Relaxed point defects in LiSiGeN3 (Cc)

Each is one defect in a periodic cell, named by the atoms that it adds and removes. Nearby atoms may have rearranged, and its site needn't be the most stable one. Unless it was free, the lattice is the bulk crystal's, which may come from another functional.

Mg in place of one Li atom (Ge16Li15MgN48Si16, charge -1), loosely relaxed in r2SCAN:
96
Lattice="0 -10.8003 0 9.3708 -5.4002 0.0047 -0.0121 -5.4002 9.816" pbc="T T T"
Si 1.538 -11.661 0.001
Li 4.703 -11.64 0.022
Si 6.27 -9.059 0.014
Ge 3.189 -8.991 0.005
Li 4.77 -6.3 0.02
Ge 7.806 -6.321 0.006
Ge 3.184 -3.578 0.014
Ge 7.912 -12.069 0.095
N 1.758 -11.495 1.738
N 1.765 -6.081 1.712
N 6.398 -14.178 1.763
N 6.448 -8.804 1.75
N 2.844 -8.922 1.853
N 7.533 -6.222 1.865
N 2.855 -3.511 1.871
N 4.745 -11.896 2.046
N 0.051 -9.234 1.954
N 0.061 -3.783 2.036
N 7.558 -11.596 2.094
N 4.746 -6.525 2.05
Si 1.526 -9.912 2.45
Li 4.712 -9.922 2.419
Si 1.522 -4.496 2.449
Li 4.695 -4.518 2.394
Li 0.016 -1.816 2.442
Ge 7.773 -15.249 2.455
Ge 3.137 -12.563 2.472
Si 6.217 -12.58 2.514
Li 9.353 -12.598 2.472
Ge 7.82 -9.857 2.509
Ge 3.116 -7.159 2.457
Si 6.213 -7.225 2.461
N 1.745 -10.062 4.181
N 6.453 -7.381 4.188
N 1.747 -4.677 4.194
N 7.539 -15.342 4.316
N 6.403 -12.789 4.258
N 2.848 -12.646 4.321
N 2.824 -7.244 4.304
N 7.569 -9.902 4.394
N 4.731 -9.645 4.431
N 4.737 -15.049 4.455
N 0.061 -12.341 4.506
N 0.05 -6.979 4.489
Li 4.679 -6.242 4.768
Ge 7.796 -17.104 4.939
Ge 3.124 -14.408 4.921
Si 6.203 -14.38 4.945
Li 9.357 -14.361 4.936
Ge 7.796 -11.705 4.906
Si 1.539 -11.646 4.913
Li 4.705 -11.647 4.878
Ge 3.124 -8.994 4.918
Si 6.195 -8.962 4.911
Si 1.507 -6.263 4.913
Li 0.007 -3.536 4.891
N 1.836 -11.467 6.623
N 6.364 -8.828 6.636
N 6.454 -14.258 6.68
N 4.679 -6.485 6.735
N 1.718 -6.085 6.652
N 7.478 -17.088 6.781
N 2.828 -14.323 6.78
N 7.548 -11.657 6.782
N 2.836 -8.905 6.769
N 4.785 -11.949 6.892
N 0.034 -9.283 6.942
N 0.016 -14.616 6.971
Li 0.033 -12.588 7.187
Si 6.073 -18.029 7.339
Li 4.701 -15.349 7.312
Ge 7.745 -9.882 7.34
Li -0.009 -7.262 7.32
Ge 3.124 -7.139 7.348
Si 1.499 -15.306 7.359
Si 6.232 -12.663 7.372
Ge 3.167 -12.563 7.374
Li 4.687 -9.959 7.379
Si 1.53 -9.913 7.38
Ge 7.805 -15.37 7.464
N 6.016 -18.217 9
N 1.723 -15.431 9.12
N 6.474 -12.846 9.108
N 0.323 -12.293 9.086
N 1.815 -10.019 9.103
N 7.518 -9.932 9.224
N 2.865 -7.209 9.216
N 7.559 -15.495 9.306
N 3.031 -12.612 9.25
N 4.759 -15.097 9.366
N 0.056 -6.939 9.366
N 4.734 -9.778 9.455
Mg 9.323 -19.619 9.693
Si 6.153 -19.713 9.808
Si 1.654 -11.624 9.761
Li -0.008 -9.006 9.795

Mg in place of one Li atom (Ge16Li15MgN48Si16, atomic moments summing to 0.6 μB), loosely relaxed in r2SCAN:
96
Lattice="0 -10.8003 0 9.3708 -5.4002 0.0047 -0.0121 -5.4002 9.816" pbc="T T T"
Si 6.186 -14.338 0.003
Si 1.541 -11.669 0.006
Ge 3.18 -8.999 0.014
Si 6.253 -9.03 0.014
Ge 7.81 -6.332 0.018
Ge 3.161 -3.589 0.016
Ge 7.853 -11.915 0.078
N 1.762 -11.502 1.741
N 6.444 -8.805 1.749
N 1.757 -6.092 1.724
N 6.418 -14.191 1.753
N 2.846 -8.924 1.861
N 7.535 -6.229 1.872
N 2.855 -3.524 1.872
N 4.747 -11.913 2.024
N 7.546 -11.602 1.992
N 0.055 -9.238 1.951
N 4.744 -6.524 2.021
N 0.059 -3.8 2.02
Li 4.709 -9.932 2.421
Li 4.69 -4.528 2.41
Li 0.015 -1.828 2.437
Ge 7.787 -15.262 2.463
Ge 3.138 -12.57 2.472
Si 6.213 -12.598 2.493
Li 9.361 -12.608 2.461
Si 1.53 -9.919 2.453
Ge 7.819 -9.856 2.501
Ge 3.122 -7.161 2.461
Si 6.206 -7.223 2.46
Si 1.519 -4.504 2.455
N 6.421 -12.783 4.23
N 1.742 -10.067 4.185
N 6.442 -7.38 4.192
N 1.746 -4.675 4.197
N 7.545 -15.343 4.318
N 2.852 -12.646 4.324
N 2.837 -7.245 4.313
N 7.56 -9.921 4.377
N 4.734 -9.655 4.442
N 4.741 -15.055 4.459
N 0.058 -12.354 4.487
N 0.051 -6.972 4.473
Li 4.686 -6.246 4.82
Ge 7.802 -17.108 4.926
Ge 3.127 -14.41 4.919
Si 6.207 -14.374 4.931
Si 1.53 -11.656 4.91
Ge 7.803 -11.71 4.918
Li 4.702 -11.649 4.878
Li 0 -8.954 4.917
Ge 3.124 -9.002 4.915
Si 6.195 -8.964 4.911
Si 1.512 -6.265 4.909
Li 0.012 -3.539 4.9
N 1.794 -11.485 6.635
N 6.389 -8.818 6.644
N 1.727 -6.095 6.65
N 6.448 -14.24 6.668
N 7.504 -17.064 6.773
N 2.837 -14.331 6.779
N 7.543 -11.653 6.786
N 2.841 -8.919 6.769
N 4.704 -6.505 6.819
N 4.767 -11.939 6.906
N 0.039 -9.256 6.935
N 0.029 -14.608 6.997
Li 0.022 -12.582 7.22
Si 6.136 -18.021 7.344
Li 4.698 -15.343 7.315
Li 4.68 -9.948 7.345
Ge 7.759 -9.885 7.349
Li -0.002 -7.25 7.325
Si 1.514 -15.316 7.36
Ge 7.806 -15.331 7.43
Si 6.219 -12.651 7.372
Ge 3.148 -12.567 7.368
Si 1.524 -9.913 7.371
Ge 3.119 -7.157 7.356
N 6.248 -18.185 9.049
N 1.73 -15.444 9.121
N 6.46 -12.828 9.108
N 1.788 -10.04 9.101
N 2.936 -12.632 9.237
N 0.192 -12.301 9.197
N 7.529 -9.942 9.233
N 2.865 -7.223 9.223
N 7.549 -15.46 9.284
N 4.755 -15.087 9.366
N 4.737 -9.714 9.403
N 0.058 -6.943 9.368
Mg 9.339 -19.674 9.699
Li 4.701 -17.053 9.808
Li 4.725 -11.673 9.804
Si 1.597 -11.628 9.787
Li -0.002 -8.982 9.789

Mg in place of one Li atom (Ge32Li31MgN96Si32, charge +1), relaxed in r2SCAN:
192
Lattice="-9.3587 0 -9.8207 -9.3829 0 9.8113 -9.3708 10.8003 -0.0047" pbc="T T T"
Ge -15.593 7.176 -9.802
N -12.278 1.993 -8.076
N -16.969 10.082 -8.074
N -9.3 1.546 -7.867
N -15.872 7.256 -7.947
N -13.983 4.264 -7.813
Si -7.822 0.865 -7.356
Si -12.52 3.58 -7.351
Li -14.029 6.257 -7.396
Li -18.714 8.952 -7.393
Ge -10.929 0.909 -7.342
Ge -15.593 9.012 -7.345
N -7.622 0.721 -5.625
N -12.286 3.417 -5.62
N -16.978 6.113 -5.621
N -11.179 0.851 -5.495
N -15.875 3.545 -5.492
N -11.192 6.246 -5.487
N -15.878 8.947 -5.492
N -13.979 1.135 -5.356
N -9.301 3.831 -5.354
N -13.991 6.533 -5.355
N -18.675 9.236 -5.361
Ge -15.598 1.782 -4.905
Si -12.517 1.832 -4.901
Li -9.347 1.849 -4.919
Ge -6.239 1.784 -4.893
Si -17.206 4.529 -4.904
Li -14.03 4.544 -4.939
Ge -10.916 4.484 -4.891
Li -18.716 7.245 -4.946
Ge -15.606 7.183 -4.895
Si -12.527 7.224 -4.901
Ge -20.289 9.879 -4.898
Si -17.213 9.927 -4.906
Li -14.034 9.943 -4.941
N -12.288 1.989 -3.166
N -16.976 4.691 -3.164
N -7.609 4.689 -3.162
N -21.664 7.392 -3.17
N -12.296 7.387 -3.164
N -16.979 10.092 -3.171
N -15.878 1.857 -3.042
N -6.511 1.858 -3.037
N -11.193 4.558 -3.036
N -15.88 7.26 -3.038
N -20.565 9.96 -3.044
N -9.304 1.569 -2.895
N -13.989 4.265 -2.897
N -18.675 6.97 -2.906
N -9.306 6.968 -2.894
N -23.361 9.67 -2.906
N -13.993 9.671 -2.9
Li -14.024 0.859 -2.496
Li -4.679 0.86 -2.486
Li -18.724 3.609 -2.534
Li -9.35 3.56 -2.483
Ge -20.292 6.328 -2.452
Si -17.21 6.281 -2.453
Li -14.037 6.258 -2.489
Si -21.895 8.979 -2.452
Li -18.721 8.963 -2.489
Si -12.535 8.968 -2.451
Ge -10.918 0.92 -2.437
Si -7.841 0.876 -2.444
Ge -15.605 3.623 -2.447
Si -12.521 3.574 -2.447
Ge -6.24 3.62 -2.436
Ge -10.922 6.32 -2.437
Si -7.84 6.275 -2.445
Ge -15.611 9.023 -2.443
N -16.978 0.72 -0.7
N -7.611 0.714 -0.708
N -12.295 3.413 -0.71
N -16.988 6.115 -0.714
N -7.607 6.114 -0.708
N -21.666 8.817 -0.715
N -12.303 8.813 -0.712
N -11.19 0.846 -0.581
N -1.822 0.848 -0.576
N -15.896 3.536 -0.588
N -6.513 3.544 -0.579
N -11.201 6.246 -0.581
N -20.563 6.255 -0.59
N -25.25 8.943 -0.593
N -15.885 8.946 -0.585
N -13.978 1.127 -0.453
N -23.359 6.535 -0.453
N -4.623 1.133 -0.443
N -18.684 3.843 -0.438
N -9.308 3.836 -0.444
N -13.999 6.535 -0.449
N -18.678 9.236 -0.448
N -9.308 9.254 -0.448
Mg -18.721 1.827 -0.137
Ge -15.572 1.788 0.02
Si -12.514 1.828 0.008
Li -9.349 1.846 -0.03
Ge -6.245 1.782 0.018
Si -3.176 1.834 0.016
Ge -20.32 4.511 0.015
Si -17.199 4.544 0.01
Li -14.034 4.545 -0.037
Ge -10.923 4.483 0.016
Si -7.845 4.527 0.012
Li -4.674 4.545 -0.031
Si -21.899 7.235 0.004
Ge -15.611 7.188 0.014
Si -12.534 7.221 0.009
Li -9.351 7.241 -0.035
Li -18.721 7.254 -0.035
Si -26.571 9.905 0.007
Li -23.4 9.937 -0.039
Ge -20.292 9.885 0.013
Si -17.215 9.93 0.006
Li -14.047 9.941 -0.032
Ge -10.938 9.856 0.02
N -12.299 1.988 1.746
N -16.987 4.689 1.743
N -7.615 4.689 1.749
N -21.669 7.391 1.74
N -12.3 7.389 1.743
N -16.984 10.091 1.743
N -15.89 1.861 1.865
N -6.512 1.858 1.876
N -20.569 4.562 1.868
N -11.2 4.558 1.874
N -15.886 7.259 1.87
N -20.57 9.96 1.871
N -11.202 9.953 1.872
N -9.31 1.57 2.009
N -13.999 4.264 2.001
N -18.683 6.967 2.002
N -9.311 6.969 2.005
N -23.367 9.669 2
N -13.998 9.668 2.007
Li -14.036 0.857 2.423
Li -4.675 0.858 2.426
Li -18.728 3.576 2.442
Li -9.356 3.557 2.434
Li -14.042 6.257 2.419
Li -18.725 8.96 2.417
Ge -10.923 0.924 2.472
Si -7.848 0.878 2.464
Ge -15.611 3.625 2.474
Si -12.531 3.576 2.458
Ge -6.243 3.622 2.47
Ge -20.298 6.328 2.471
Si -17.219 6.281 2.461
Ge -10.927 6.321 2.467
Si -7.847 6.276 2.462
Si -21.902 8.978 2.455
Ge -15.615 9.022 2.468
Si -12.539 8.97 2.464
N -7.621 0.716 4.206
N -12.306 3.414 4.196
N -16.989 6.114 4.195
N -21.678 8.811 4.192
N -12.305 8.815 4.198
N -11.2 0.846 4.335
N -15.892 3.546 4.324
N -11.203 6.247 4.326
N -15.889 8.944 4.326
N -14.006 1.135 4.459
N -9.315 3.827 4.484
N -13.998 6.532 4.459
N -18.685 9.232 4.46
Si -12.542 1.827 4.907
Li -9.357 1.843 4.919
Si -17.221 4.529 4.915
Li -14.045 4.544 4.878
Ge -10.934 4.485 4.919
Li -18.728 7.241 4.877
Ge -15.614 7.179 4.917
Si -12.536 7.228 4.914
Ge -20.305 9.875 4.906
Si -17.22 9.925 4.907
Li -14.044 9.943 4.874
N -12.314 1.99 6.648
N -16.993 10.087 6.65
N -11.208 4.561 6.78
N -15.891 7.256 6.775
N -20.578 9.946 6.771
N -14.006 4.267 6.919
N -9.323 1.586 7.032
Ge -10.968 0.901 7.349
Li -14.047 6.26 7.326
Li -18.732 8.955 7.322
Si -7.831 0.865 7.359
Si -12.54 3.582 7.364
Ge -15.613 9.012 7.369
N -12.299 3.411 9.103

Mg in place of one Li atom (Ge16Li15MgN48Si16, charge +1), relaxed in HSE06:
96
Lattice="0 -10.8003 0 9.3708 -5.4002 0.0047 -0.0121 -5.4002 9.816" pbc="T T T"
Si 6.2 -14.366 0.009
Ge 7.797 -11.69 0.028
Ge 3.165 -9.011 0.025
Si 6.223 -8.972 0.008
Si 1.543 -6.258 0.008
Ge 7.805 -6.336 0.026
Ge 3.13 -3.616 0.021
Si 1.541 -0.893 0.01
N 6.462 -14.208 1.737
N 1.769 -11.52 1.74
N 6.452 -8.813 1.743
N 1.763 -6.112 1.741
N 7.538 -11.633 1.876
N 0.058 -9.262 1.947
N 2.844 -8.934 1.866
N 7.534 -6.241 1.874
N 2.851 -3.54 1.871
N 4.745 -11.946 2.004
N 4.743 -6.546 2.004
N 0.059 -3.841 2.005
Li 4.705 -9.955 2.434
Li 4.693 -4.553 2.432
Li 0.014 -1.857 2.445
Ge 7.803 -15.291 2.473
Ge 3.135 -12.587 2.47
Si 6.21 -12.625 2.463
Si 1.536 -9.939 2.456
Ge 7.818 -9.874 2.478
Li 0.014 -7.234 2.454
Ge 3.13 -7.177 2.469
Si 6.206 -7.232 2.464
Si 1.523 -4.525 2.463
N 6.447 -12.788 4.195
N 1.747 -10.082 4.188
N 6.443 -7.386 4.199
N 1.755 -4.684 4.202
N 7.545 -15.356 4.318
N 2.85 -12.66 4.319
N 7.54 -9.958 4.333
N 2.849 -7.261 4.317
N 4.74 -15.06 4.466
N 0.051 -12.366 4.482
N 4.733 -9.661 4.464
N 0.053 -6.964 4.467
Ge 7.806 -17.117 4.924
Ge 3.127 -14.415 4.919
Si 6.208 -14.373 4.909
Si 1.522 -11.673 4.907
Li 4.697 -11.652 4.889
Ge 7.807 -11.721 4.918
Ge 3.12 -9.016 4.919
Si 6.2 -8.973 4.908
Li 0.015 -8.949 4.909
Si 1.524 -6.276 4.906
Li 4.698 -6.252 4.889
Li 0.016 -3.547 4.919
N 6.443 -14.213 6.645
N 1.757 -11.509 6.644
N 6.436 -8.811 6.647
N 1.754 -6.112 6.646
N 7.527 -17.034 6.777
N 2.841 -14.339 6.773
N 7.528 -11.645 6.773
N 2.841 -8.938 6.771
N 4.736 -17.341 6.927
N 4.735 -11.942 6.927
N 0.052 -9.24 6.927
N 0.045 -14.621 7.038
Li 4.7 -15.348 7.327
Li 0.002 -12.594 7.291
Li 4.679 -9.947 7.331
Li 0.007 -7.247 7.333
Si 6.204 -18.025 7.367
Si 1.538 -15.338 7.36
Ge 7.806 -15.278 7.372
Ge 3.118 -12.581 7.368
Si 6.2 -12.634 7.366
Si 1.52 -9.926 7.365
Ge 7.775 -9.899 7.356
Ge 3.122 -7.187 7.367
N 6.455 -18.189 9.104
N 1.76 -15.481 9.12
N 6.439 -12.787 9.104
N 1.758 -10.086 9.103
N 7.537 -15.353 9.228
N 2.828 -12.673 9.222
N 7.536 -9.956 9.235
N 2.845 -7.265 9.222
N 4.747 -15.065 9.37
N 0.044 -12.352 9.385
N 4.731 -9.657 9.373
N 0.047 -6.935 9.372
Mg 0.011 -14.371 9.682
Li 4.691 -17.057 9.787
Li 4.692 -11.651 9.788
Li 0.012 -8.944 9.786

Mg in place of one Li atom (Ge16Li15MgN48Si16, atomic moments summing to 0.6 μB), loosely relaxed in HSE06:
96
Lattice="0 -10.8003 0 9.3708 -5.4002 0.0047 -0.0121 -5.4002 9.816" pbc="T T T"
Si 1.543 -11.669 0.007
Ge 3.172 -8.996 0.01
Si 6.248 -9.025 0.014
Ge 7.809 -6.33 0.012
Ge 3.156 -3.587 0.011
Ge 7.846 -11.9 0.073
N 1.772 -11.502 1.74
N 6.452 -8.804 1.748
N 1.762 -6.091 1.722
N 6.426 -14.187 1.752
N 2.844 -8.915 1.852
N 7.532 -6.223 1.86
N 2.854 -3.516 1.862
N 4.743 -11.924 2.032
N 7.542 -11.602 1.974
N 0.052 -9.252 1.964
N 4.74 -6.533 2.029
N 0.057 -3.811 2.028
Si 1.538 -9.919 2.449
Li 4.709 -9.939 2.429
Li 4.692 -4.531 2.418
Li 0.015 -1.835 2.445
Ge 7.782 -15.267 2.465
Ge 3.135 -12.572 2.475
Si 6.215 -12.597 2.493
Li 9.357 -12.616 2.471
Ge 7.815 -9.862 2.495
Ge 3.119 -7.162 2.462
Si 6.21 -7.222 2.455
Si 1.525 -4.503 2.45
N 6.427 -12.787 4.229
N 1.746 -10.069 4.181
N 6.448 -7.384 4.185
N 1.753 -4.678 4.192
N 7.54 -15.349 4.314
N 2.846 -12.652 4.322
N 2.831 -7.248 4.308
N 7.552 -9.929 4.363
N 4.738 -15.046 4.468
N 0.055 -12.344 4.496
N 4.729 -9.644 4.45
N 0.047 -6.961 4.482
Li 4.687 -6.241 4.831
Ge 7.797 -17.107 4.921
Ge 3.122 -14.41 4.915
Si 6.209 -14.374 4.931
Si 1.532 -11.654 4.911
Ge 7.798 -11.708 4.913
Li 4.702 -11.644 4.886
Ge 3.117 -8.999 4.911
Si 6.198 -8.964 4.909
Li -0.002 -8.948 4.928
Si 1.514 -6.262 4.909
Li 0.009 -3.535 4.902
N 1.803 -11.486 6.635
N 6.398 -8.819 6.641
N 1.737 -6.095 6.65
N 6.459 -14.239 6.668
N 7.504 -17.056 6.762
N 2.835 -14.324 6.769
N 7.542 -11.648 6.775
N 2.835 -8.911 6.759
N 4.707 -6.518 6.828
N 4.764 -11.952 6.915
N 0.038 -9.268 6.945
N 0.026 -14.618 7
Li 0.022 -12.588 7.228
Si 6.147 -18.022 7.341
Li 4.7 -15.351 7.322
Ge 7.758 -9.889 7.345
Li -0.001 -7.257 7.333
Si 1.518 -15.314 7.354
Ge 7.804 -15.334 7.433
Si 6.224 -12.652 7.367
Ge 3.144 -12.572 7.373
Li 4.68 -9.955 7.351
Si 1.529 -9.915 7.368
Ge 3.12 -7.159 7.354
N 6.265 -18.184 9.049
N 1.739 -15.45 9.114
N 6.469 -12.828 9.102
N 1.794 -10.044 9.097
N 2.93 -12.635 9.235
N 0.182 -12.289 9.203
N 7.525 -9.945 9.225
N 2.863 -7.226 9.215
N 7.54 -15.453 9.277
N 4.747 -15.077 9.372
N 4.732 -9.702 9.408
N 0.056 -6.933 9.375
Mg 9.343 -19.674 9.71
Si 6.175 -19.736 9.817
Li 4.707 -17.047 9.814
Li 4.723 -11.666 9.812
Si 1.597 -11.628 9.786
Li -0.001 -8.976 9.798

Mg in place of one Li atom (Ge16Li15MgN48Si16, charge -1), loosely relaxed in HSE06:
96
Lattice="0 -10.8003 0 9.3708 -5.4002 0.0047 -0.0121 -5.4002 9.816" pbc="T T T"
Si 1.539 -11.661 0
Li 4.708 -11.637 0.024
Si 6.27 -9.056 0.011
Ge 3.184 -8.99 0.004
Li 4.763 -6.298 0.029
Ge 7.803 -6.321 0.003
Ge 3.185 -3.575 0.011
Ge 7.901 -12.059 0.088
N 1.77 -11.494 1.736
N 6.458 -8.806 1.747
N 1.78 -6.078 1.712
N 6.408 -14.177 1.758
N 2.839 -8.912 1.846
N 7.529 -6.217 1.855
N 2.852 -3.501 1.863
N 0.047 -9.245 1.964
N 0.061 -3.793 2.044
N 4.745 -11.904 2.054
N 7.56 -11.593 2.067
N 4.745 -6.536 2.058
Si 1.531 -9.912 2.447
Li 4.715 -9.929 2.425
Si 1.529 -4.495 2.447
Li 4.698 -4.522 2.397
Li 0.015 -1.823 2.449
Ge 7.77 -15.253 2.455
Ge 3.138 -12.562 2.474
Si 6.225 -12.58 2.506
Li 9.349 -12.605 2.482
Ge 7.82 -9.862 2.506
Ge 3.116 -7.161 2.461
Si 6.219 -7.228 2.456
N 6.414 -12.788 4.249
N 1.752 -10.064 4.178
N 6.463 -7.384 4.182
N 1.755 -4.677 4.191
N 7.533 -15.348 4.31
N 2.841 -12.65 4.317
N 2.817 -7.249 4.303
N 7.561 -9.911 4.383
N 4.726 -9.635 4.437
N 4.734 -15.038 4.461
N 0.057 -12.332 4.515
N 0.046 -6.968 4.496
Li 4.68 -6.234 4.776
Ge 7.793 -17.102 4.937
Ge 3.122 -14.405 4.919
Si 6.206 -14.376 4.941
Li 9.357 -14.354 4.945
Ge 7.794 -11.702 4.904
Si 1.54 -11.645 4.915
Li 4.707 -11.641 4.881
Ge 3.12 -8.993 4.916
Si 6.196 -8.96 4.907
Si 1.508 -6.259 4.913
Li 0.004 -3.53 4.896
N 1.841 -11.468 6.625
N 6.374 -8.829 6.631
N 6.465 -14.255 6.675
N 4.676 -6.495 6.736
N 1.726 -6.087 6.651
N 7.474 -17.081 6.773
N 2.825 -14.317 6.773
N 7.546 -11.651 6.774
N 2.827 -8.898 6.761
N 4.781 -11.959 6.897
N 0.016 -14.621 6.976
N 0.03 -9.292 6.951
Li 0.034 -12.589 7.207
Si 6.074 -18.033 7.335
Li 4.705 -15.358 7.317
Ge 7.746 -9.882 7.339
Li -0.01 -7.268 7.331
Ge 3.124 -7.142 7.349
Si 1.503 -15.306 7.356
Si 6.235 -12.663 7.367
Ge 3.165 -12.566 7.375
Li 4.687 -9.965 7.387
Si 1.531 -9.915 7.379
Ge 7.8 -15.372 7.464
N 6.004 -18.225 8.992
N 1.735 -15.436 9.114
N 6.479 -12.845 9.101
N 0.312 -12.277 9.109
N 1.823 -10.018 9.1
N 3.02 -12.618 9.247
N 7.511 -9.941 9.215
N 2.86 -7.213 9.211
N 7.551 -15.494 9.299
N 4.753 -15.087 9.374
N 0.052 -6.931 9.374
N 4.729 -9.778 9.465
Mg 9.324 -19.626 9.703
Si 6.151 -19.713 9.803
Si 1.66 -11.617 9.764
Li -0.008 -9.003 9.803
